Relaxed structures from a DFT study of S substituting for Al at the metastable form of the coincidence interface of Al3Sc(111) with N-terminated wurtzite AlN(000-1)

They can include metastable forms and reference structures, such as a clean host or a free molecule. Learned potentials proposed many of the starting structures, and made any amorphous part.

A periodic cell (Al132N52SSc27), relaxed in r2SCAN with the first 42 atoms held:
212
Lattice="11.5584 0 0 -5.7792 10.0099 0 0.3894 -1.8111 26.6901" pbc="T T T"
Al 9.42 2.101 21.526
N 1.853 -0.724 21.648
N 4.977 0.054 21.647
N 8.051 0.807 21.589
N -0.331 1.564 21.59
N 5.889 3.166 21.634
N -2.583 3.933 21.593
N 0.543 4.616 21.643
N 3.635 5.432 21.63
N -1.694 6.969 21.648
N 4.478 8.525 21.636
N 2.796 2.352 21.708
N 6.724 6.248 21.71
N 1.389 7.705 21.703
Al 0.049 -0.235 22.244
Al 3.196 0.533 22.243
Al 6.301 1.373 22.24
Al -1.216 5.163 22.246
Al 1.875 5.885 22.248
Al 4.902 6.737 22.244
Al -3.457 7.501 22.243
Al -0.384 8.271 22.239
Al 8.496 -0.977 22.255
Al 0.986 2.839 22.268
Al 4.128 3.683 22.251
Al 7.207 4.435 22.262
Al 2.168 -0.406 24.785
Al 5.074 -0.422 24.788
Al 5.026 4.549 24.825
Al 2.16 4.64 24.823
Al -2.169 7.077 24.792
Al 3.672 7.075 24.819
Al 8.001 -0.41 24.886
Al 10.89 -0.394 24.856
Al 6.504 2.029 24.861
Al 0.692 2.117 24.888
Sc 3.564 2.085 24.885
Al 7.94 4.536 24.891
Al -0.761 4.61 24.861
Sc 6.538 7.043 24.883
Sc 0.753 7.132 24.888
Sc 9.395 2.08 24.975
Al 3.233 2.202 0.541
Al 1.772 4.733 0.548
Al 4.672 4.697 0.528
Al 0.327 7.222 0.524
Al 6.104 7.194 0.546
Al -3.992 9.726 0.543
Al -1.117 9.715 0.54
Al 1.809 9.714 0.544
Al 4.688 9.724 0.526
Sc 0.364 2.232 0.589
Sc 6.126 2.176 0.579
Al 9.03 2.201 0.58
Al -1.11 4.732 0.586
Al 7.545 4.696 0.582
Sc -2.584 7.223 0.586
Sc 3.23 7.216 0.584
Al 0.344 0.534 2.949
Sc 3.228 0.528 2.923
Al 6.122 0.52 2.926
Sc 9.017 0.519 2.926
Al 1.788 3.035 2.936
Al 4.676 3.022 2.932
Al 7.571 3.026 2.947
Sc 0.343 5.541 2.932
Al 3.226 5.535 2.938
Sc 6.109 5.528 2.93
Al -4.005 8.035 2.936
Al -1.112 8.035 2.926
Al 1.787 8.033 2.932
Al 4.675 8.032 2.942
Al -1.097 3.031 2.964
Al -2.555 5.531 2.954
Al 4.681 1.347 5.303
Al 7.574 1.336 5.299
Al 10.461 1.345 5.334
Al 1.781 1.362 5.323
Al 0.35 3.837 5.339
Sc 9.006 3.849 5.349
Sc 3.237 3.856 5.297
Al 6.12 3.861 5.307
Al -1.097 6.339 5.319
Al 1.772 6.341 5.321
Al 4.671 6.352 5.314
Al 7.542 6.351 5.319
Al -2.551 8.833 5.282
Sc 0.336 8.84 5.284
Al 3.23 8.85 5.314
Sc 6.115 8.864 5.327
Al 1.891 -0.322 7.628
Sc 6.183 2.179 7.641
Al 7.52 -0.353 7.66
Al 4.623 -0.343 7.663
Al 10.399 -0.34 7.705
Al 3.295 2.154 7.675
Al 9.045 2.174 7.718
Al 1.797 4.634 7.705
Al -1.079 4.656 7.718
Al 4.688 4.656 7.688
Al 7.552 4.697 7.718
Sc -2.576 7.142 7.679
Al 0.313 7.158 7.695
Sc 3.199 7.155 7.697
Al 6.092 7.206 7.708
Sc 0.369 2.124 7.79
Al 5.907 0.287 9.886
Sc 8.852 0.539 10.048
Al 4.727 2.785 10.016
Al -4.033 8.171 9.969
S 1.473 0.54 10.069
Al 2.053 2.95 10.098
Al -1.138 3.041 10.098
Al 7.643 3.082 10.101
Sc 0.383 5.412 10.129
Al -2.558 5.494 10.11
Al 3.272 5.518 10.058
Sc 6.107 5.561 10.131
Al -1.264 7.992 10.085
Al 1.642 7.999 10.093
Al 4.558 8.098 10.094
Sc 3.347 0.467 11.913
Sc -0.011 -0.187 12.055
Sc 6.397 1.534 12.275
Sc 3.699 3.868 12.307
Al -3.449 7.287 12.325
Al 9.364 2.213 12.434
Al 0.656 2.966 12.38
Al 7.464 4.497 12.437
Al -1.319 4.976 12.449
Al 1.901 6.239 12.437
Al 4.717 6.655 12.428
Al -0.064 8.475 12.39
Al 2.785 9.003 12.437
N 3.199 0.577 14.148
N 0.074 -0.196 14.245
N -3.468 7.475 14.24
N 0.95 2.922 14.309
N -0.352 8.263 14.294
N 8.532 -0.944 14.386
N 6.321 1.386 14.37
N 9.41 2.107 14.38
N 4.06 3.668 14.353
N 7.196 4.435 14.357
N -1.247 5.198 14.37
N 1.842 5.995 14.363
N 4.963 6.746 14.353
Al 1.867 -0.699 14.733
Al 4.958 0.079 14.779
Al -0.364 1.586 14.832
Al 2.737 2.337 14.801
Al 6.737 6.231 14.841
Al -1.686 6.997 14.832
Al 4.542 8.548 14.848
Al 8.086 0.843 14.901
Al 5.84 3.175 14.874
Al -2.583 3.906 14.883
Al 0.53 4.706 14.87
Al 3.623 5.475 14.882
Al 1.414 7.781 14.885
N 1.869 -0.715 16.679
N 4.955 0.059 16.712
N 2.745 2.348 16.715
N 6.751 6.237 16.743
N -1.702 7.001 16.741
N 8.088 0.838 16.821
N -0.363 1.596 16.774
N 5.853 3.161 16.771
N -2.584 3.905 16.809
N 0.534 4.68 16.771
N 3.629 5.458 16.78
N 1.402 7.765 16.775
N 4.53 8.531 16.758
Al 8.528 -0.983 17.293
Al 0.1 -0.217 17.261
Al 3.186 0.563 17.27
Al 6.276 1.351 17.264
Al 9.425 2.112 17.334
Al 0.99 2.881 17.276
Al 4.066 3.647 17.281
Al 7.18 4.447 17.291
Al -1.24 5.21 17.283
Al 1.853 5.969 17.311
Al 4.974 6.738 17.297
Al -3.476 7.512 17.28
Al -0.374 8.286 17.29
N 8.507 -1.006 19.195
N 0.097 -0.233 19.169
N 3.185 0.564 19.187
N 6.268 1.346 19.173
N 1.013 2.871 19.182
N 4.078 3.644 19.191
N 7.175 4.46 19.193
N -1.231 5.213 19.184
N 1.854 5.952 19.21
N 4.967 6.732 19.202
N -3.476 7.5 19.194
N -0.367 8.276 19.2
N 9.423 2.108 19.333
Al 1.866 -0.725 19.745
Al 4.957 0.056 19.742
Al 7.999 0.756 19.676
Al -0.256 1.556 19.683
Al 5.859 3.153 19.735
Al -2.607 4.011 19.684
Al 0.539 4.657 19.745
Al 3.635 5.44 19.735
Al -1.694 6.996 19.743
Al 4.511 8.519 19.739
Al 2.78 2.36 19.77
Al 6.731 6.245 19.773
Al 1.396 7.726 19.769

A periodic cell (Al132N52SSc27), relaxed in r2SCAN with the first 42 atoms held:
212
Lattice="11.5584 0 0 -5.7792 10.0099 0 0.3894 -1.8111 26.6901" pbc="T T T"
Al 9.42 2.101 21.526
N 1.853 -0.724 21.648
N 4.977 0.054 21.647
N 8.051 0.807 21.589
N -0.331 1.564 21.59
N 5.889 3.166 21.634
N -2.583 3.933 21.593
N 0.543 4.616 21.643
N 3.635 5.432 21.63
N -1.694 6.969 21.648
N 4.478 8.525 21.636
N 2.796 2.352 21.708
N 6.724 6.248 21.71
N 1.389 7.705 21.703
Al 0.049 -0.235 22.244
Al 3.196 0.533 22.243
Al 6.301 1.373 22.24
Al -1.216 5.163 22.246
Al 1.875 5.885 22.248
Al 4.902 6.737 22.244
Al -3.457 7.501 22.243
Al -0.384 8.271 22.239
Al 8.496 -0.977 22.255
Al 0.986 2.839 22.268
Al 4.128 3.683 22.251
Al 7.207 4.435 22.262
Al 2.168 -0.406 24.785
Al 5.074 -0.422 24.788
Al 5.026 4.549 24.825
Al 2.16 4.64 24.823
Al -2.169 7.077 24.792
Al 3.672 7.075 24.819
Al 8.001 -0.41 24.886
Al 10.89 -0.394 24.856
Al 6.504 2.029 24.861
Al 0.692 2.117 24.888
Sc 3.564 2.085 24.885
Al 7.94 4.536 24.891
Al -0.761 4.61 24.861
Sc 6.538 7.043 24.883
Sc 0.753 7.132 24.888
Sc 9.395 2.08 24.975
Al 3.23 2.226 0.537
Al 4.667 4.721 0.522
Al 1.768 4.758 0.542
Al 0.323 7.244 0.521
Al 6.1 7.217 0.539
Al -1.12 9.74 0.534
Al 1.808 9.738 0.535
Al 4.685 9.748 0.517
Al -3.993 9.751 0.533
Sc 6.123 2.201 0.573
Al 9.026 2.223 0.574
Sc 0.362 2.258 0.581
Al 7.541 4.722 0.573
Al -1.114 4.757 0.577
Sc -2.587 7.248 0.578
Sc 3.226 7.238 0.578
Al 0.34 0.579 2.924
Sc 3.22 0.568 2.914
Al 6.115 0.564 2.907
Sc 9.016 0.561 2.911
Al -1.106 3.079 2.944
Al 1.779 3.081 2.927
Al 4.662 3.071 2.917
Al 7.561 3.071 2.934
Al -2.564 5.579 2.942
Sc 0.334 5.586 2.92
Al 3.219 5.578 2.929
Sc 6.1 5.574 2.912
Al -4.01 8.076 2.916
Al -1.12 8.077 2.916
Al 1.784 8.076 2.919
Al 4.666 8.068 2.923
Al 1.766 1.414 5.298
Al 4.667 1.411 5.253
Al 7.566 1.403 5.264
Al 10.457 1.413 5.296
Al 0.33 3.928 5.307
Sc 3.222 3.918 5.3
Al 6.103 3.935 5.279
Sc 8.994 3.922 5.344
Al -1.108 6.415 5.303
Al 1.779 6.42 5.307
Al 4.662 6.415 5.307
Al 7.543 6.418 5.295
Al -2.571 8.905 5.276
Sc 0.331 8.911 5.256
Al 3.228 8.907 5.289
Sc 6.108 8.91 5.277
Al 7.529 -0.259 7.609
Al 4.598 -0.248 7.61
Al 3.221 2.188 7.634
Sc 6.131 2.255 7.552
Al 1.788 -0.211 7.664
Al 10.46 -0.226 7.652
Al 9.001 2.248 7.656
Sc 0.312 2.313 7.702
Al 4.685 4.748 7.696
Al -1.129 4.771 7.726
Al 1.797 4.763 7.686
Al 7.52 4.78 7.719
Sc -2.59 7.236 7.66
Al 0.31 7.277 7.66
Sc 3.218 7.27 7.72
Al 6.11 7.289 7.691
Al 5.978 0.436 9.751
Al 0.421 0.667 9.941
Al 4.681 2.744 9.921
Sc 8.934 0.586 9.991
Al 1.987 3.025 10.047
Al 7.63 3.082 9.989
Al -1.206 8.156 9.959
Al 4.677 8.214 10.041
Al -4.01 8.35 10.038
Al -2.546 5.608 10.126
Sc 0.392 5.558 10.053
Al 3.238 5.597 10.079
Sc 6.113 5.7 10.118
Al -1.138 3.146 10.239
Al 1.642 8.152 10.167
S 6.227 3.77 11.804
Sc 3.253 0.464 12.014
Sc 6.473 1.323 12.3
Sc 3.742 3.851 12.305
Al -3.163 7.388 12.348
Sc 0.143 -0.634 12.354
Al 9.662 1.698 12.437
Al 0.764 2.548 12.364
Al -1.086 5.473 12.39
Al 1.812 6.249 12.418
Al 4.539 6.765 12.417
Al -0.263 8.362 12.444
Al 2.887 8.974 12.454
N 3.197 0.539 14.19
N 9.432 2.071 14.315
N 0.963 2.849 14.28
N -1.244 5.149 14.265
N 1.843 5.957 14.339
N 4.956 6.703 14.323
N -3.469 7.455 14.266
N 8.522 -0.97 14.409
N 0.097 -0.264 14.42
N 6.338 1.335 14.384
N 4.049 3.638 14.359
N -0.351 8.218 14.366
N 7.214 4.403 14.724
Al 1.907 -0.751 14.843
Al 4.973 0.045 14.806
Al 2.75 2.313 14.825
Al 0.533 4.642 14.835
Al 8.094 0.822 14.93
Al -0.351 1.545 14.877
Al 5.862 3.149 14.887
Al -2.591 3.874 14.873
Al 3.627 5.432 14.894
Al 6.748 6.181 14.859
Al -1.698 6.946 14.858
Al 1.415 7.747 14.907
Al 4.517 8.486 14.912
N 1.897 -0.738 16.748
N 4.958 0.025 16.733
N 2.739 2.322 16.732
N 0.543 4.648 16.741
N 8.099 0.823 16.838
N -0.358 1.57 16.799
N 5.808 3.089 16.8
N -2.506 3.856 16.818
N 3.632 5.433 16.787
N 6.728 6.28 16.777
N -1.702 6.947 16.756
N 1.407 7.732 16.791
N 4.511 8.499 16.799
Al 7.189 4.419 17.105
Al 8.52 -1.004 17.316
Al 0.103 -0.248 17.269
Al 3.2 0.548 17.302
Al 6.271 1.325 17.286
Al 0.992 2.857 17.291
Al 4.065 3.617 17.298
Al -1.221 5.167 17.305
Al 1.857 5.938 17.313
Al 4.973 6.714 17.331
Al -3.475 7.48 17.316
Al -0.376 8.25 17.294
Al 9.44 2.092 17.37
N 7.181 4.443 19.13
N 8.502 -1.021 19.211
N 0.098 -0.25 19.178
N 3.191 0.556 19.209
N 6.273 1.324 19.189
N 1.013 2.859 19.192
N 4.073 3.634 19.206
N -1.22 5.197 19.197
N 1.851 5.933 19.212
N 4.96 6.715 19.226
N -3.466 7.483 19.219
N -0.367 8.259 19.205
N 9.426 2.088 19.352
Al 1.869 -0.74 19.747
Al 4.962 0.043 19.747
Al 8 0.743 19.685
Al -0.255 1.54 19.687
Al 5.874 3.153 19.709
Al -2.622 4.001 19.663
Al 3.633 5.425 19.74
Al -1.69 6.979 19.749
Al 4.511 8.505 19.743
Al 2.784 2.352 19.777
Al 0.54 4.643 19.754
Al 6.737 6.211 19.75
Al 1.394 7.71 19.769

A periodic cell (Al132N52SSc27), relaxed in r2SCAN with the first 42 atoms held:
212
Lattice="11.5584 0 0 -5.7792 10.0099 0 0.3894 -1.8111 26.6901" pbc="T T T"
Al 9.42 2.101 21.526
N 1.853 -0.724 21.648
N 4.977 0.054 21.647
N 8.051 0.807 21.589
N -0.331 1.564 21.59
N 5.889 3.166 21.634
N -2.583 3.933 21.593
N 0.543 4.616 21.643
N 3.635 5.432 21.63
N -1.694 6.969 21.648
N 4.478 8.525 21.636
N 2.796 2.352 21.708
N 6.724 6.248 21.71
N 1.389 7.705 21.703
Al 0.049 -0.235 22.244
Al 3.196 0.533 22.243
Al 6.301 1.373 22.24
Al -1.216 5.163 22.246
Al 1.875 5.885 22.248
Al 4.902 6.737 22.244
Al -3.457 7.501 22.243
Al -0.384 8.271 22.239
Al 8.496 -0.977 22.255
Al 0.986 2.839 22.268
Al 4.128 3.683 22.251
Al 7.207 4.435 22.262
Al 2.168 -0.406 24.785
Al 5.074 -0.422 24.788
Al 5.026 4.549 24.825
Al 2.16 4.64 24.823
Al -2.169 7.077 24.792
Al 3.672 7.075 24.819
Al 8.001 -0.41 24.886
Al 10.89 -0.394 24.856
Al 6.504 2.029 24.861
Al 0.692 2.117 24.888
Sc 3.564 2.085 24.885
Al 7.94 4.536 24.891
Al -0.761 4.61 24.861
Sc 6.538 7.043 24.883
Sc 0.753 7.132 24.888
Sc 9.395 2.08 24.975
Al 3.256 2.211 0.537
Al 1.791 4.746 0.541
Al 4.693 4.708 0.521
Al 0.346 7.233 0.52
Al 6.126 7.204 0.54
Al -3.969 9.736 0.536
Al -1.097 9.727 0.538
Al 1.831 9.725 0.536
Al 4.709 9.735 0.519
Sc 0.386 2.244 0.576
Sc 6.148 2.186 0.578
Al 9.05 2.212 0.573
Al -1.091 4.744 0.576
Al 7.564 4.71 0.577
Sc -2.562 7.234 0.582
Sc 3.25 7.226 0.579
Sc 3.268 0.547 2.921
Al 6.161 0.542 2.922
Sc 9.057 0.541 2.908
Al 0.385 0.554 2.919
Al 4.712 3.042 2.922
Al 7.604 3.046 2.942
Al -1.065 3.058 2.939
Al 1.822 3.056 2.917
Sc 6.144 5.549 2.923
Al -2.519 5.557 2.95
Sc 0.379 5.565 2.914
Al 3.264 5.555 2.923
Al 4.713 8.049 2.92
Al -3.961 8.054 2.922
Al -1.073 8.057 2.927
Al 1.827 8.055 2.925
Al 1.829 1.385 5.281
Al 4.732 1.378 5.295
Al 7.623 1.37 5.281
Al 10.502 1.373 5.284
Al 0.396 3.901 5.289
Sc 3.283 3.883 5.273
Al 6.165 3.895 5.308
Sc 9.058 3.891 5.341
Al -1.042 6.384 5.311
Al 1.843 6.38 5.3
Al 4.733 6.377 5.31
Al 7.609 6.389 5.308
Al -2.499 8.878 5.295
Sc 0.397 8.875 5.288
Al 3.295 8.873 5.278
Sc 6.176 8.88 5.272
Al 7.668 -0.315 7.586
Al 10.54 -0.274 7.634
Al 1.875 -0.246 7.646
Sc 6.221 2.205 7.637
Sc 0.386 2.262 7.631
Al 4.694 -0.299 7.677
Al 3.308 2.169 7.659
Al 9.077 2.218 7.68
Al -1.044 4.735 7.714
Al 1.879 4.696 7.669
Al 4.746 4.691 7.683
Al 7.611 4.739 7.726
Sc -2.498 7.211 7.689
Al 0.423 7.206 7.666
Sc 3.317 7.204 7.699
Al 6.198 7.246 7.697
Al 6.216 0.34 9.751
Al 0.521 0.657 9.892
Sc 9.047 0.545 10.014
Al 4.733 2.887 9.953
Al 2.026 2.978 9.998
Al 3.353 5.508 10.042
Al -0.986 7.958 9.974
Al 4.77 8.157 10.007
Al -3.915 8.323 10.032
Al -1.032 3.029 10.107
Al 7.729 3.071 10.096
Sc 0.457 5.422 10.08
Al -2.479 5.609 10.2
Sc 6.193 5.607 10.15
Al 1.82 7.972 10.171
S 5.048 -0.467 11.668
Sc 2.926 0.739 12.056
Sc 6.301 1.596 12.24
Sc 0.028 -0.492 12.312
Sc 3.734 3.857 12.309
Al 9.335 2.18 12.42
Al 0.765 2.876 12.363
Al 7.501 4.435 12.447
Al -1.234 4.916 12.435
Al 1.869 6.179 12.403
Al 4.741 6.719 12.447
Al -3.759 7.183 12.359
Al 2.973 8.973 12.41
N 3.124 0.582 14.207
N -3.519 7.443 14.248
N 8.475 -0.967 14.334
N 6.281 1.372 14.328
N 0.904 2.899 14.317
N -1.265 5.178 14.339
N 1.82 5.996 14.325
N 0.056 -0.22 14.383
N 9.395 2.077 14.364
N 4.034 3.665 14.362
N 7.187 4.404 14.36
N 4.933 6.705 14.389
N -0.411 8.268 14.604
Al 1.861 -0.734 14.82
Al 4.923 0.039 14.803
Al 2.7 2.348 14.831
Al -1.704 6.993 14.847
Al 8.041 0.819 14.878
Al -0.394 1.576 14.881
Al 5.816 3.152 14.88
Al -2.59 3.882 14.885
Al 0.506 4.702 14.863
Al 3.585 5.462 14.902
Al 6.707 6.192 14.875
Al 1.336 7.786 14.887
Al 4.477 8.509 14.877
N 1.861 -0.739 16.734
N 2.714 2.354 16.738
N 4.92 0.109 16.75
N 8.062 0.822 16.807
N -0.387 1.593 16.805
N 5.836 3.153 16.774
N -2.601 3.881 16.81
N 0.513 4.677 16.765
N 3.602 5.439 16.794
N 6.72 6.216 16.767
N -1.767 6.942 16.772
N 1.424 7.739 16.794
N 4.496 8.515 16.776
Al -0.402 8.275 17.16
Al 8.501 -0.998 17.312
Al 0.077 -0.232 17.264
Al 3.168 0.569 17.297
Al 6.254 1.347 17.282
Al 9.397 2.094 17.344
Al 0.967 2.884 17.293
Al 4.049 3.638 17.293
Al 7.165 4.43 17.3
Al -1.263 5.192 17.297
Al 1.835 5.964 17.326
Al 4.945 6.721 17.308
Al -3.498 7.481 17.315
N 8.495 -1.005 19.209
N 0.081 -0.241 19.174
N 3.168 0.564 19.209
N 6.264 1.346 19.187
N 1 2.869 19.194
N 4.071 3.638 19.201
N 7.167 4.451 19.2
N -1.239 5.197 19.195
N 1.841 5.942 19.223
N 4.952 6.724 19.211
N -3.494 7.489 19.219
N -0.382 8.27 19.158
N 9.409 2.101 19.34
Al 1.854 -0.731 19.746
Al 4.949 0.039 19.723
Al 7.988 0.752 19.685
Al -0.267 1.549 19.679
Al 5.851 3.147 19.739
Al -2.616 4.005 19.688
Al 3.622 5.434 19.737
Al -1.695 6.997 19.727
Al 1.369 7.725 19.749
Al 4.498 8.514 19.741
Al 2.771 2.357 19.774
Al 0.528 4.652 19.751
Al 6.719 6.238 19.776

A periodic cell (Al132N52SSc27), relaxed in r2SCAN with the first 42 atoms held:
212
Lattice="11.5584 0 0 -5.7792 10.0099 0 0.3894 -1.8111 26.6901" pbc="T T T"
Al 9.42 2.101 21.526
N 1.853 -0.724 21.648
N 4.977 0.054 21.647
N 8.051 0.807 21.589
N -0.331 1.564 21.59
N 5.889 3.166 21.634
N -2.583 3.933 21.593
N 0.543 4.616 21.643
N 3.635 5.432 21.63
N -1.694 6.969 21.648
N 4.478 8.525 21.636
N 2.796 2.352 21.708
N 6.724 6.248 21.71
N 1.389 7.705 21.703
Al 0.049 -0.235 22.244
Al 3.196 0.533 22.243
Al 6.301 1.373 22.24
Al -1.216 5.163 22.246
Al 1.875 5.885 22.248
Al 4.902 6.737 22.244
Al -3.457 7.501 22.243
Al -0.384 8.271 22.239
Al 8.496 -0.977 22.255
Al 0.986 2.839 22.268
Al 4.128 3.683 22.251
Al 7.207 4.435 22.262
Al 2.168 -0.406 24.785
Al 5.074 -0.422 24.788
Al 5.026 4.549 24.825
Al 2.16 4.64 24.823
Al -2.169 7.077 24.792
Al 3.672 7.075 24.819
Al 8.001 -0.41 24.886
Al 10.89 -0.394 24.856
Al 6.504 2.029 24.861
Al 0.692 2.117 24.888
Sc 3.564 2.085 24.885
Al 7.94 4.536 24.891
Al -0.761 4.61 24.861
Sc 6.538 7.043 24.883
Sc 0.753 7.132 24.888
Sc 9.395 2.08 24.975
Al 3.239 2.23 0.539
Al 4.675 4.724 0.523
Al 1.777 4.762 0.543
Al 0.331 7.248 0.523
Al 6.109 7.218 0.539
Al -1.112 9.744 0.536
Al 1.814 9.741 0.538
Al 4.692 9.75 0.519
Al -3.985 9.753 0.535
Sc 6.13 2.202 0.574
Al 9.034 2.227 0.574
Sc 0.371 2.261 0.579
Al 7.55 4.724 0.576
Al -1.106 4.761 0.579
Sc 3.234 7.242 0.583
Sc -2.578 7.252 0.583
Al 0.356 0.584 2.922
Sc 3.237 0.577 2.917
Al 6.129 0.572 2.918
Sc 9.027 0.57 2.915
Al -1.09 3.088 2.939
Al 1.799 3.091 2.922
Al 4.679 3.076 2.92
Al 7.577 3.077 2.932
Al -2.546 5.586 2.945
Sc 0.349 5.595 2.925
Al 3.234 5.587 2.934
Sc 6.118 5.579 2.921
Al -3.991 8.084 2.922
Al -1.102 8.087 2.926
Al 1.797 8.083 2.929
Al 4.682 8.078 2.926
Al 1.794 1.423 5.288
Al 4.686 1.418 5.285
Al 7.579 1.417 5.275
Al 10.466 1.417 5.291
Al 0.359 3.94 5.302
Sc 3.242 3.928 5.301
Al 6.131 3.936 5.285
Sc 9.024 3.931 5.323
Al -1.087 6.426 5.323
Al 1.793 6.426 5.321
Al 4.687 6.426 5.305
Al 7.568 6.426 5.316
Al -2.543 8.911 5.287
Sc 0.353 8.918 5.279
Al 3.244 8.918 5.287
Sc 6.128 8.925 5.271
Al 1.83 -0.203 7.637
Al 4.632 -0.236 7.627
Al 7.548 -0.221 7.629
Al 10.478 -0.225 7.646
Sc 0.351 2.302 7.637
Sc 6.167 2.292 7.594
Al 4.739 4.77 7.649
Al 3.268 2.218 7.69
Al 9.035 2.277 7.665
Al -1.059 4.785 7.733
Al 1.81 4.77 7.717
Al 7.595 4.781 7.717
Sc -2.554 7.245 7.71
Al 0.333 7.265 7.711
Sc 3.245 7.29 7.707
Al 6.143 7.311 7.689
Al 5.965 0.482 9.781
Al 0.455 0.689 9.89
Sc 8.969 0.609 10.009
Al 4.707 2.889 10.016
Al 1.988 2.999 9.998
Al 3.39 5.568 9.954
Al -4.001 8.387 10.034
Al -1.098 3.121 10.075
Al 7.648 3.107 10.095
Al -2.495 5.592 10.146
Sc 6.191 5.668 10.125
Al -1.22 8.133 10.094
Al 1.631 8.216 10.067
Al 4.653 8.187 10.058
Sc 0.467 5.555 10.212
Sc 3.212 0.482 11.987
S 2.367 6.152 12.046
Sc 0.05 -0.501 12.313
Sc 6.345 1.532 12.293
Al 0.691 2.636 12.334
Sc 3.545 3.931 12.303
Al -3.462 7.278 12.326
Al 8.558 -0.82 12.426
Al 9.326 2.171 12.435
Al 7.473 4.465 12.428
Al -1.346 4.834 12.438
Al 4.849 6.661 12.391
Al -0.12 8.629 12.388
N 3.184 0.538 14.168
N 0.944 2.843 14.273
N 4.049 3.642 14.323
N 7.188 4.402 14.343
N -1.235 5.139 14.335
N 4.933 6.689 14.313
N -3.46 7.435 14.251
N -0.338 8.223 14.259
N 2.729 9.015 14.341
N 0.069 -0.259 14.383
N 6.315 1.367 14.379
N 9.41 2.067 14.386
Al 1.888 -0.751 14.802
Al 4.962 0.044 14.782
Al 2.733 2.312 14.812
Al 6.731 6.194 14.841
Al -1.661 6.945 14.817
Al 8.074 0.809 14.91
Al -0.375 1.546 14.879
Al 5.823 3.154 14.88
Al -2.589 3.869 14.888
Al 0.531 4.635 14.916
N 1.846 5.922 14.886
Al 1.406 7.712 14.916
Al 4.493 8.477 14.884
Al 3.616 5.423 14.97
N 1.879 -0.75 16.718
N 4.943 0.04 16.71
N 2.74 2.326 16.724
N 6.754 6.216 16.741
N -1.691 6.966 16.73
N 8.09 0.815 16.822
N -0.374 1.556 16.802
N 5.853 3.127 16.773
N -2.605 3.878 16.81
N 0.458 4.568 16.822
N 1.376 7.821 16.814
N 4.506 8.481 16.778
N 3.717 5.398 16.854
Al 1.841 5.934 17.098
Al 8.512 -1 17.329
Al 0.088 -0.258 17.262
Al 3.187 0.544 17.286
Al 6.276 1.322 17.266
Al 9.418 2.092 17.347
Al 0.978 2.835 17.316
Al 4.078 3.609 17.321
Al 7.169 4.42 17.296
Al -1.255 5.17 17.306
Al 4.987 6.702 17.34
Al -3.462 7.475 17.289
Al -0.381 8.273 17.306
N 1.849 5.934 19.143
N 8.51 -1.014 19.218
N 0.094 -0.254 19.172
N 3.186 0.548 19.198
N 6.268 1.328 19.175
N 1.017 2.84 19.21
N 4.08 3.612 19.218
N 7.168 4.445 19.197
N -1.246 5.202 19.2
N 4.975 6.723 19.231
N -3.475 7.478 19.2
N -0.381 8.264 19.213
N 9.418 2.097 19.341
Al 1.865 -0.742 19.742
Al 4.957 0.041 19.746
Al 7.997 0.743 19.684
Al -0.259 1.536 19.686
Al 5.857 3.136 19.741
Al -2.613 4.001 19.689
Al 0.55 4.654 19.717
Al 3.612 5.429 19.706
Al -1.696 6.982 19.75
Al 1.396 7.691 19.737
Al 4.51 8.506 19.747
Al 2.779 2.341 19.782
Al 6.731 6.231 19.782
